Relaxed surfaces of YPt2Ge (Pnma)

Miller indices refer to the conventional cell with roughly a = 7.4 Å, b = 7.1 Å, c = 5.6 Å. A slab's termination, or an adsorbate's site, needn't be the most stable one. Unless it was free, the lattice is the bulk crystal's, which may come from another functional.

A (101) slab with H added as an adsorbate (8 Ge, 1 H, 16 Pt and 8 Y atoms), relaxed in RPBE with the first 17 atoms held:
33
Lattice="7.1547 0 0 0 9.3785 0 0 0 23.2928" pbc="T T F"
Y 5.366 7.61 6.627
Y 1.789 3.109 6.868
Ge 1.789 6.123 6.973
Pt 4.017 0.807 7.061
Pt 6.715 0.807 7.061
Ge 5.366 2.918 7.694
Pt 3.923 5.017 7.766
Pt 6.809 5.017 7.766
Ge 1.789 0.346 7.976
Pt 0.37 7.735 8.608
Pt 3.208 7.735 8.608
Pt 0.358 2.568 9.331
Pt 3.219 2.568 9.331
Ge 5.366 6.66 9.372
Y 5.366 0.39 9.692
Y 1.789 5.341 9.997
Y 5.366 4.038 10.796
Y 1.8 9 11.065
Ge 1.814 2.715 11.423
Pt 3.899 6.742 11.44
Pt 6.757 6.987 11.548
Pt 6.78 1.676 12.137
Pt 3.955 1.619 12.182
Ge 5.444 9.015 12.791
Pt 0.372 4.375 12.964
Pt 3.257 4.331 13.076
Ge 1.808 6.461 13.069
Pt 3.166 8.571 13.64
Ge 5.413 3.246 13.826
Pt 0.408 8.479 13.915
Y 5.337 6.258 13.951
Y 1.74 1.722 14.156
H 0.362 9.363 15.301

A (101) slab with H added as an adsorbate (8 Ge, 1 H, 16 Pt and 8 Y atoms), relaxed in RPBE with the first 17 atoms held:
33
Lattice="7.1547 0 0 0 9.3785 0 0 0 23.2928" pbc="T T F"
Y 5.366 7.61 6.627
Y 1.789 3.109 6.868
Ge 1.789 6.123 6.973
Pt 4.017 0.807 7.061
Pt 6.715 0.807 7.061
Ge 5.366 2.918 7.694
Pt 3.923 5.017 7.766
Pt 6.809 5.017 7.766
Ge 1.789 0.346 7.976
Pt 0.37 7.735 8.608
Pt 3.208 7.735 8.608
Pt 0.358 2.568 9.331
Pt 3.219 2.568 9.331
Ge 5.366 6.66 9.372
Y 5.366 0.39 9.692
Y 1.789 5.341 9.997
Y 5.366 4.038 10.796
Y 1.789 8.989 11.093
Ge 1.789 2.704 11.403
Pt 3.933 6.849 11.488
Pt 6.799 6.849 11.488
Pt 3.95 1.63 12.18
Pt 6.782 1.63 12.18
Ge 5.366 8.989 12.796
Pt 0.346 4.345 13.018
Pt 3.232 4.345 13.018
Ge 1.789 6.446 13.02
Ge 5.366 3.219 13.844
Pt 0.417 8.561 13.792
Pt 3.161 8.561 13.792
Y 5.366 6.242 13.938
Y 1.789 1.874 14.149
H 1.789 8.911 14.914

A (101) slab with OH added as an adsorbate (8 Ge, 1 H, 1 O, 16 Pt and 8 Y atoms), relaxed in RPBE with the first 17 atoms held:
34
Lattice="7.1547 0 0 0 9.3785 0 0 0 23.2928" pbc="T T F"
Y 5.366 7.61 6.627
Y 1.789 3.109 6.868
Ge 1.789 6.123 6.973
Pt 4.017 0.807 7.061
Pt 6.715 0.807 7.061
Ge 5.366 2.918 7.694
Pt 3.923 5.017 7.766
Pt 6.809 5.017 7.766
Ge 1.789 0.346 7.976
Pt 0.37 7.735 8.608
Pt 3.208 7.735 8.608
Pt 0.358 2.568 9.331
Pt 3.219 2.568 9.331
Ge 5.366 6.66 9.372
Y 5.366 0.39 9.692
Y 1.789 5.341 9.997
Y 5.366 4.038 10.796
Y 1.789 9.003 11.109
Pt 3.935 6.81 11.45
Pt 6.797 6.81 11.45
Ge 1.789 2.692 11.474
Pt 3.949 1.653 12.176
Pt 6.783 1.653 12.176
Ge 5.366 9.056 12.823
Pt 0.335 4.378 12.975
Pt 3.242 4.378 12.975
Ge 1.789 6.453 13.104
Pt 0.441 8.548 13.699
Pt 3.136 8.548 13.699
Ge 5.366 3.289 13.758
Y 5.366 6.307 13.931
Y 1.789 1.812 14.476
O 1.789 2.102 16.467
H 1.789 2.175 17.427

A (101) slab (8 Ge, 16 Pt and 8 Y atoms), relaxed in RPBE with the first 17 atoms held:
32
Lattice="7.1547 0 0 0 9.3785 0 0 0 23.2928" pbc="T T F"
Y 5.366 7.61 6.627
Y 1.789 3.109 6.868
Ge 1.789 6.123 6.973
Pt 4.017 0.807 7.061
Pt 6.715 0.807 7.061
Ge 5.366 2.918 7.694
Pt 3.923 5.017 7.766
Pt 6.809 5.017 7.766
Ge 1.789 0.346 7.976
Pt 0.37 7.735 8.608
Pt 3.208 7.735 8.608
Pt 0.358 2.568 9.331
Pt 3.219 2.568 9.331
Ge 5.366 6.66 9.372
Y 5.366 0.39 9.692
Y 1.789 5.341 9.997
Y 5.366 4.038 10.796
Y 1.789 8.982 11.099
Ge 1.789 2.711 11.421
Pt 3.935 6.802 11.463
Pt 6.797 6.802 11.463
Pt 3.947 1.636 12.175
Pt 6.785 1.636 12.175
Ge 5.366 9.025 12.818
Pt 0.344 4.353 13.033
Pt 3.233 4.353 13.033
Ge 1.789 6.456 13.087
Pt 0.44 8.564 13.731
Pt 3.138 8.564 13.731
Ge 5.366 3.245 13.817
Y 5.366 6.269 13.929
Y 1.789 1.762 14.161

A (201) slab (12 Ge, 24 Pt and 12 Y atoms), relaxed in RPBE:
48
Lattice="7.1547 0 0 0 13.6092 0 0 0 24.3932" pbc="T T F"
Ge 1.789 0.82 7.473
Pt 3.938 1.95 7.876
Pt 6.794 1.95 7.876
Y 1.789 3.914 8.411
Ge 5.366 11.273 8.521
Pt 0.369 12.653 8.571
Pt 3.208 12.653 8.571
Y 1.789 10.114 8.955
Ge 5.366 3.673 9.154
Ge 1.789 7.03 9.224
Y 5.366 8.406 9.531
Pt 3.92 5.697 9.784
Pt 6.812 5.697 9.784
Y 5.366 0.553 10
Pt 0.34 2.771 10.608
Pt 3.238 2.771 10.608
Pt 3.944 10.85 10.757
Pt 6.788 10.85 10.757
Y 1.789 13.118 11.116
Pt 0.37 8.017 11.503
Pt 3.207 8.017 11.503
Ge 5.366 6.617 11.818
Y 1.789 5.273 11.903
Ge 1.789 10.127 11.951
Ge 5.366 12.327 12.443
Y 5.366 3.572 12.49
Ge 1.789 2.228 12.575
Pt 3.947 0.828 12.89
Pt 6.785 0.828 12.89
Y 5.366 9.336 13.277
Pt 0.366 11.604 13.636
Pt 3.211 11.604 13.636
Pt 3.917 6.074 13.785
Pt 6.815 6.074 13.785
Y 1.789 8.292 14.393
Pt 0.342 3.148 14.609
Pt 3.235 3.148 14.609
Y 1.789 0.439 14.862
Ge 5.366 1.815 15.169
Ge 1.789 5.172 15.239
Y 5.366 12.34 15.438
Pt 3.947 9.801 15.822
Pt 6.785 9.801 15.822
Ge 1.789 11.181 15.873
Y 5.366 4.931 15.982
Pt 0.361 6.895 16.517
Pt 3.217 6.895 16.517
Ge 5.366 8.025 16.92

A (201) slab with H added as an adsorbate (12 Ge, 1 H, 24 Pt and 12 Y atoms), relaxed in RPBE with the first 30 atoms held:
49
Lattice="7.1547 0 0 0 13.6092 0 0 0 24.3932" pbc="T T F"
Ge 1.789 0.82 6.223
Pt 3.938 1.95 6.626
Pt 6.794 1.95 6.626
Y 1.789 3.914 7.161
Ge 5.366 11.273 7.271
Pt 0.369 12.653 7.321
Pt 3.208 12.653 7.321
Y 1.789 10.114 7.705
Ge 5.366 3.673 7.904
Ge 1.789 7.03 7.974
Y 5.366 8.406 8.281
Pt 3.92 5.697 8.534
Pt 6.812 5.697 8.534
Y 5.366 0.553 8.75
Pt 0.34 2.771 9.358
Pt 3.238 2.771 9.358
Pt 3.944 10.85 9.507
Pt 6.788 10.85 9.507
Y 1.789 13.118 9.866
Pt 0.37 8.017 10.253
Pt 3.207 8.017 10.253
Ge 5.366 6.617 10.568
Y 1.789 5.273 10.653
Ge 1.789 10.127 10.701
Y 5.366 3.572 11.24
Ge 5.366 12.327 11.193
Ge 1.789 2.228 11.325
Pt 3.947 0.828 11.64
Pt 6.785 0.828 11.64
Y 5.366 9.336 12.027
Pt 0.367 11.609 12.389
Pt 3.211 11.609 12.389
Pt 3.934 6.141 12.586
Pt 6.796 6.142 12.587
Y 1.789 8.315 13.152
Pt 3.239 3.149 13.355
Pt 0.34 3.15 13.354
Y 1.788 0.442 13.611
Ge 5.367 1.792 13.902
Ge 1.789 5.196 13.88
Y 5.366 12.333 14.191
Pt 3.946 9.81 14.564
Pt 6.786 9.811 14.564
Ge 1.789 11.211 14.639
Y 5.364 4.877 14.757
Pt 0.403 6.87 15.31
Pt 3.175 6.871 15.313
Ge 5.367 7.94 15.492
H 1.786 6.988 16.432

A (201) slab with H added as an adsorbate (12 Ge, 1 H, 24 Pt and 12 Y atoms), relaxed in RPBE with the first 30 atoms held:
49
Lattice="7.1547 0 0 0 13.6092 0 0 0 24.3932" pbc="T T F"
Ge 1.789 0.82 6.223
Pt 3.938 1.95 6.626
Pt 6.794 1.95 6.626
Y 1.789 3.914 7.161
Ge 5.366 11.273 7.271
Pt 0.369 12.653 7.321
Pt 3.208 12.653 7.321
Y 1.789 10.114 7.705
Ge 5.366 3.673 7.904
Ge 1.789 7.03 7.974
Y 5.366 8.406 8.281
Pt 3.92 5.697 8.534
Pt 6.812 5.697 8.534
Y 5.366 0.553 8.75
Pt 0.34 2.771 9.358
Pt 3.238 2.771 9.358
Pt 3.944 10.85 9.507
Pt 6.788 10.85 9.507
Y 1.789 13.118 9.866
Pt 0.37 8.017 10.253
Pt 3.207 8.017 10.253
Ge 5.366 6.617 10.568
Y 1.789 5.273 10.653
Ge 1.789 10.127 10.701
Y 5.366 3.572 11.24
Ge 5.366 12.327 11.193
Ge 1.789 2.228 11.325
Pt 3.947 0.828 11.64
Pt 6.785 0.828 11.64
Y 5.366 9.336 12.027
Pt 0.367 11.629 12.388
Pt 3.21 11.629 12.388
Pt 3.918 6.078 12.537
Pt 6.814 6.078 12.537
Y 1.789 8.223 13.122
Pt 0.34 3.149 13.362
Pt 3.238 3.149 13.362
Y 1.789 0.468 13.622
Ge 5.366 1.816 13.922
Ge 1.789 5.143 14.047
Y 5.366 12.356 14.176
Ge 1.789 11.04 14.493
Pt 3.971 9.797 14.595
Pt 6.761 9.797 14.595
Y 5.366 4.935 14.738
Pt 0.351 6.894 15.258
Pt 3.226 6.894 15.258
H 1.789 12.473 15.354
Ge 5.366 8.021 15.735

A (201) slab with H added as an adsorbate (12 Ge, 1 H, 24 Pt and 12 Y atoms), relaxed in RPBE with the first 30 atoms held:
49
Lattice="7.1547 0 0 0 13.6092 0 0 0 24.3932" pbc="T T F"
Ge 1.789 0.82 6.223
Pt 3.938 1.95 6.626
Pt 6.794 1.95 6.626
Y 1.789 3.914 7.161
Ge 5.366 11.273 7.271
Pt 0.369 12.653 7.321
Pt 3.208 12.653 7.321
Y 1.789 10.114 7.705
Ge 5.366 3.673 7.904
Ge 1.789 7.03 7.974
Y 5.366 8.406 8.281
Pt 3.92 5.697 8.534
Pt 6.812 5.697 8.534
Y 5.366 0.553 8.75
Pt 0.34 2.771 9.358
Pt 3.238 2.771 9.358
Pt 3.944 10.85 9.507
Pt 6.788 10.85 9.507
Y 1.789 13.118 9.866
Pt 0.37 8.017 10.253
Pt 3.207 8.017 10.253
Ge 5.366 6.617 10.568
Y 1.789 5.273 10.653
Ge 1.789 10.127 10.701
Y 5.366 3.572 11.24
Ge 5.366 12.327 11.193
Ge 1.789 2.228 11.325
Pt 3.947 0.828 11.64
Pt 6.785 0.828 11.64
Y 5.366 9.336 12.027
Pt 0.373 11.6 12.394
Pt 3.223 11.588 12.397
Pt 6.821 6.013 12.531
Pt 3.935 6.072 12.529
Y 1.796 8.289 13.125
Pt 3.263 3.181 13.33
Y 1.842 0.392 13.617
Pt 0.365 2.98 13.57
Ge 5.289 1.691 13.874
Ge 1.802 5.202 13.915
Y 5.389 12.284 14.207
Pt 3.947 9.772 14.574
Pt 6.794 9.752 14.569
Ge 1.782 11.148 14.632
Y 5.346 4.923 14.743
H 0.124 3.255 15.149
Pt 0.348 6.887 15.229
Pt 3.198 6.877 15.286
Ge 5.353 8 15.689

A (201) slab with OH added as an adsorbate (12 Ge, 1 H, 1 O, 24 Pt and 12 Y atoms), relaxed in RPBE with the first 30 atoms held:
50
Lattice="7.1547 0 0 0 13.6092 0 0 0 24.3932" pbc="T T F"
Ge 1.789 0.82 6.223
Pt 3.938 1.95 6.626
Pt 6.794 1.95 6.626
Y 1.789 3.914 7.161
Ge 5.366 11.273 7.271
Pt 0.369 12.653 7.321
Pt 3.208 12.653 7.321
Y 1.789 10.114 7.705
Ge 5.366 3.673 7.904
Ge 1.789 7.03 7.974
Y 5.366 8.406 8.281
Pt 3.92 5.697 8.534
Pt 6.812 5.697 8.534
Y 5.366 0.553 8.75
Pt 0.34 2.771 9.358
Pt 3.238 2.771 9.358
Pt 3.944 10.85 9.507
Pt 6.788 10.85 9.507
Y 1.789 13.118 9.866
Pt 0.37 8.017 10.253
Pt 3.207 8.017 10.253
Ge 5.366 6.617 10.568
Y 1.789 5.273 10.653
Ge 1.789 10.127 10.701
Y 5.366 3.572 11.24
Ge 5.366 12.327 11.193
Ge 1.789 2.228 11.325
Pt 3.947 0.828 11.64
Pt 6.785 0.828 11.64
Y 5.366 9.336 12.027
Pt 0.398 11.607 12.351
Pt 3.235 11.663 12.407
Pt 3.917 6.082 12.535
Pt 6.81 6.089 12.534
Y 1.811 8.243 13.099
Pt 3.077 3.217 13.288
Pt 0.194 3.168 13.374
Y 1.672 0.438 13.76
Ge 5.152 1.903 13.848
Ge 1.712 5.18 14.024
Y 5.597 12.444 14.287
Pt 4.033 9.811 14.543
Ge 1.862 11.026 14.539
Pt 6.856 9.75 14.557
Y 5.337 4.957 14.742
Pt 0.346 6.923 15.271
Pt 3.209 6.894 15.264
O 0.105 0.012 15.365
H 6.932 0.856 15.727
Ge 5.355 8.048 15.708

A (201) slab with OH added as an adsorbate (12 Ge, 1 H, 1 O, 24 Pt and 12 Y atoms), relaxed in RPBE with the first 30 atoms held:
50
Lattice="7.1547 0 0 0 13.6092 0 0 0 24.3932" pbc="T T F"
Ge 1.789 0.82 6.223
Pt 3.938 1.95 6.626
Pt 6.794 1.95 6.626
Y 1.789 3.914 7.161
Ge 5.366 11.273 7.271
Pt 0.369 12.653 7.321
Pt 3.208 12.653 7.321
Y 1.789 10.114 7.705
Ge 5.366 3.673 7.904
Ge 1.789 7.03 7.974
Y 5.366 8.406 8.281
Pt 3.92 5.697 8.534
Pt 6.812 5.697 8.534
Y 5.366 0.553 8.75
Pt 0.34 2.771 9.358
Pt 3.238 2.771 9.358
Pt 3.944 10.85 9.507
Pt 6.788 10.85 9.507
Y 1.789 13.118 9.866
Pt 0.37 8.017 10.253
Pt 3.207 8.017 10.253
Ge 5.366 6.617 10.568
Y 1.789 5.273 10.653
Ge 1.789 10.127 10.701
Y 5.366 3.572 11.24
Ge 5.366 12.327 11.193
Ge 1.789 2.228 11.325
Pt 3.947 0.828 11.64
Pt 6.785 0.828 11.64
Y 5.366 9.336 12.027
Pt 0.386 11.592 12.343
Pt 3.22 11.669 12.397
Pt 3.919 6.085 12.538
Pt 6.812 6.097 12.535
Y 1.813 8.252 13.104
Pt 3.099 3.213 13.285
Pt 0.21 3.183 13.353
Y 1.626 0.462 13.766
Ge 5.183 1.899 13.843
Ge 1.733 5.185 14.019
Y 5.563 12.451 14.277
Pt 4.047 9.815 14.539
Ge 1.882 11.041 14.535
Pt 6.867 9.771 14.575
Y 5.347 4.96 14.742
Pt 0.363 6.928 15.269
Pt 3.226 6.903 15.27
O 0.1 13.536 15.403
Ge 5.373 8.05 15.705
H 0.515 12.969 16.078

A (201) slab with OH added as an adsorbate (12 Ge, 1 H, 1 O, 24 Pt and 12 Y atoms), relaxed in RPBE with the first 30 atoms held:
50
Lattice="7.1547 0 0 0 13.6092 0 0 0 24.3932" pbc="T T F"
Ge 1.789 0.82 6.223
Pt 3.938 1.95 6.626
Pt 6.794 1.95 6.626
Y 1.789 3.914 7.161
Ge 5.366 11.273 7.271
Pt 0.369 12.653 7.321
Pt 3.208 12.653 7.321
Y 1.789 10.114 7.705
Ge 5.366 3.673 7.904
Ge 1.789 7.03 7.974
Y 5.366 8.406 8.281
Pt 3.92 5.697 8.534
Pt 6.812 5.697 8.534
Y 5.366 0.553 8.75
Pt 0.34 2.771 9.358
Pt 3.238 2.771 9.358
Pt 3.944 10.85 9.507
Pt 6.788 10.85 9.507
Y 1.789 13.118 9.866
Pt 0.37 8.017 10.253
Pt 3.207 8.017 10.253
Ge 5.366 6.617 10.568
Y 1.789 5.273 10.653
Ge 1.789 10.127 10.701
Y 5.366 3.572 11.24
Ge 5.366 12.327 11.193
Ge 1.789 2.228 11.325
Pt 3.947 0.828 11.64
Pt 6.785 0.828 11.64
Y 5.366 9.336 12.027
Pt 0.371 11.638 12.413
Pt 3.207 11.638 12.413
Pt 3.921 6.089 12.536
Pt 6.811 6.089 12.536
Y 1.789 8.211 13.097
Pt 0.328 3.195 13.3
Pt 3.249 3.195 13.3
Y 1.789 0.542 13.818
Ge 5.366 1.832 13.863
Ge 1.789 5.159 14.025
Y 5.366 12.347 14.198
Ge 1.789 10.982 14.52
Pt 3.956 9.762 14.577
Pt 6.776 9.762 14.577
Y 5.366 4.933 14.739
Pt 0.354 6.887 15.265
Pt 3.223 6.887 15.265
Ge 5.366 8.024 15.731
O 1.789 0.168 15.835
H 1.789 13.545 16.771
